Relaxed crystal structures

Y6Bi17HfO36 (P1), relaxed in r2SCAN:
{"group": "P1", "cell": {"a": 10.367, "b": 10.049, "c": 11.421, "alpha": 90.6, "beta": 90.41, "gamma": 60.11}, "sites": [["Y", "1a", 0, 0, 0], ["Y", "1a", 0.0152, -0.0043, 0.5042], ["Y", "1a", 0.6725, 0.7036, 0.3369], ["Y", "1a", 0.6606, 0.6658, 0.8351], ["Y", "1a", 0.3673, 0.3157, 0.6755], ["Y", "1a", 0.3502, 0.3227, 0.1711], ["Hf", "1a", 0.7319, 0.9087, 0.5469], ["Bi", "1a", 0.3131, 0.0821, 0.4437], ["Bi", "1a", 0.4221, 0.6873, 0.5506], ["Bi", "1a", 0.6265, 0.2785, 0.4715], ["Bi", "1a", 0.8896, 0.4219, 0.5413], ["Bi", "1a", 0.11, 0.589, 0.4606], ["Bi", "1a", 0.347, 0.5743, 0.8964], ["Bi", "1a", 0.9376, 0.7772, 0.7894], ["Bi", "1a", 0.1103, 0.349, 0.8789], ["Bi", "1a", 0.2589, 0.9545, 0.7931], ["Bi", "1a", 0.5842, 0.0764, 0.9038], ["Bi", "1a", 0.796, 0.2698, 0.7813], ["Bi", "1a", 0.0718, 0.2126, 0.2079], ["Bi", "1a", 0.6728, 0.4333, 0.1039], ["Bi", "1a", 0.7367, 0.0519, 0.2213], ["Bi", "1a", 0.9068, 0.6567, 0.1093], ["Bi", "1a", 0.2123, 0.7226, 0.2172], ["Bi", "1a", 0.4275, 0.9077, 0.1083], ["O", "1a", 0.4084, 0.4861, 0.5783], ["O", "1a", 0.6559, 0.5659, 0.4878], ["O", "1a", 0.2529, 0.2989, 0.5131], ["O", "1a", 0.8651, 0.7013, 0.4443], ["O", "1a", 0.5856, 0.1402, 0.593], ["O", "1a", 0.5689, 0.9139, 0.4459], ["O", "1a", 0.0805, 0.1129, 0.3723], ["O", "1a", 0.9371, 0.8701, 0.6196], ["O", "1a", 0.7938, 0.0324, 0.4248], ["O", "1a", 0.2002, 0.9548, 0.6208], ["O", "1a", 0.1452, 0.773, 0.4092], ["O", "1a", 0.8605, 0.228, 0.5839], ["O", "1a", 0.0223, 0.1482, 0.8565], ["O", "1a", 0.2875, 0.179, 0.78], ["O", "1a", 0.8198, 0.0014, 0.8853], ["O", "1a", 0.5223, 0.2859, 0.8316], ["O", "1a", 0.1551, 0.8106, 0.8765], ["O", "1a", 0.2055, 0.4953, 0.8118], ["O", "1a", 0.7201, 0.8205, 0.7076], ["O", "1a", 0.7378, 0.4398, 0.9345], ["O", "1a", 0.4615, 0.7133, 0.7264], ["O", "1a", 0.8079, 0.7198, 0.9449], ["O", "1a", 0.8065, 0.4672, 0.7213], ["O", "1a", 0.482, 0.7391, 0.9774], ["O", "1a", 0.7168, 0.8362, 0.1935], ["O", "1a", 0.9974, 0.8321, 0.1289], ["O", "1a", 0.4616, 0.7641, 0.2476], ["O", "1a", 0.1826, 0.9908, 0.1147], ["O", "1a", 0.7941, 0.525, 0.1867], ["O", "1a", 0.8528, 0.1976, 0.1229], ["O", "1a", 0.3088, 0.535, 0.0716], ["O", "1a", 0.3009, 0.156, 0.2664], ["O", "1a", 0.2152, 0.2784, 0.0404], ["O", "1a", 0.5406, 0.2529, 0.3006], ["O", "1a", 0.5666, 0.1616, 0.0748], ["O", "1a", 0.1756, 0.5306, 0.2805]]}

Y6Bi17RhO36 (P1), no spin, relaxed in r2SCAN:
{"group": "P1", "cell": {"a": 10.114, "b": 10.134, "c": 11.328, "alpha": 90.87, "beta": 89.54, "gamma": 117.43}, "sites": [["Y", "1a", 0, 0, 0], ["Y", "1a", -0.0154, -0.0501, 0.482], ["Y", "1a", 0.6948, 0.2919, 0.3318], ["Y", "1a", 0.6695, 0.2659, 0.8298], ["Y", "1a", 0.3262, 0.613, 0.6551], ["Y", "1a", 0.3274, 0.6071, 0.1554], ["Rh", "1a", 0.0593, 0.2546, 0.197], ["Bi", "1a", 0.7371, 0.7075, 0.1958], ["Bi", "1a", 0.2151, 0.9072, 0.1975], ["Bi", "1a", 0.9979, 0.7343, 0.7713], ["Bi", "1a", 0.2345, 0.1781, 0.7598], ["Bi", "1a", 0.7392, -0.0506, 0.7642], ["Bi", "1a", 0.6747, 0.5133, 0.5506], ["Bi", "1a", 0.4405, 0.0615, 0.5356], ["Bi", "1a", 0.9095, 0.2691, 0.5554], ["Bi", "1a", 0.6392, 0.0104, 0.1092], ["Bi", "1a", 0.9453, 0.5018, 0.1277], ["Bi", "1a", 0.4335, 0.3114, 0.1173], ["Bi", "1a", 0.3803, 0.8855, 0.8671], ["Bi", "1a", 0.0607, 0.3974, 0.8742], ["Bi", "1a", 0.539, 0.5349, 0.8666], ["Bi", "1a", 0.2512, 0.3224, 0.4401], ["Bi", "1a", 0.5946, 0.8034, 0.4445], ["Bi", "1a", 0.1187, 0.6867, 0.4476], ["O", "1a", 0.0568, 0.178, 0.86], ["O", "1a", 0.8134, 0.8395, 0.8808], ["O", "1a", 0.134, 0.9432, 0.8489], ["O", "1a", 1.005, 0.828, 0.1239], ["O", "1a", 0.1946, 0.1677, 0.1128], ["O", "1a", 0.8767, 0.0906, 0.1058], ["O", "1a", 0.7261, 0.4987, 0.2332], ["O", "1a", 0.579, 0.171, 0.168], ["O", "1a", 0.9155, 0.3355, 0.2539], ["O", "1a", 0.6168, 0.0799, 0.4309], ["O", "1a", 0.8404, 0.4205, 0.4937], ["O", "1a", 0.5294, 0.3105, 0.4651], ["O", "1a", 0.3402, 0.7858, 0.5199], ["O", "1a", 0.1421, 0.4387, 0.5404], ["O", "1a", 0.4869, 0.5873, 0.5323], ["O", "1a", 0.3283, 0.4393, 0.7784], ["O", "1a", 0.5038, 0.7755, 0.781], ["O", "1a", 0.182, 0.6788, 0.7753], ["O", "1a", 0.0469, 0.1502, 0.3612], ["O", "1a", 0.7967, 0.7851, 0.3696], ["O", "1a", 0.1509, 0.9014, 0.3795], ["O", "1a", 1.0421, 0.799, 0.5958], ["O", "1a", 0.1152, 0.1436, 0.6029], ["O", "1a", 0.7772, -0.1303, 0.5974], ["O", "1a", 0.6287, 0.43, 0.7231], ["O", "1a", 0.5495, 0.088, 0.6948], ["O", "1a", 0.8835, 0.3161, 0.7319], ["O", "1a", 0.6213, 0.0541, 0.9311], ["O", "1a", 0.8578, 0.3912, 0.9565], ["O", "1a", 0.4922, 0.3069, 0.9342], ["O", "1a", 0.3504, 0.7919, 0.0357], ["O", "1a", 0.1093, 0.4172, 0.0707], ["O", "1a", 0.4598, 0.5232, 0.0516], ["O", "1a", 0.2457, 0.413, 0.2735], ["O", "1a", 0.5298, 0.7036, 0.2655], ["O", "1a", 0.1792, 0.6897, 0.2487]]}
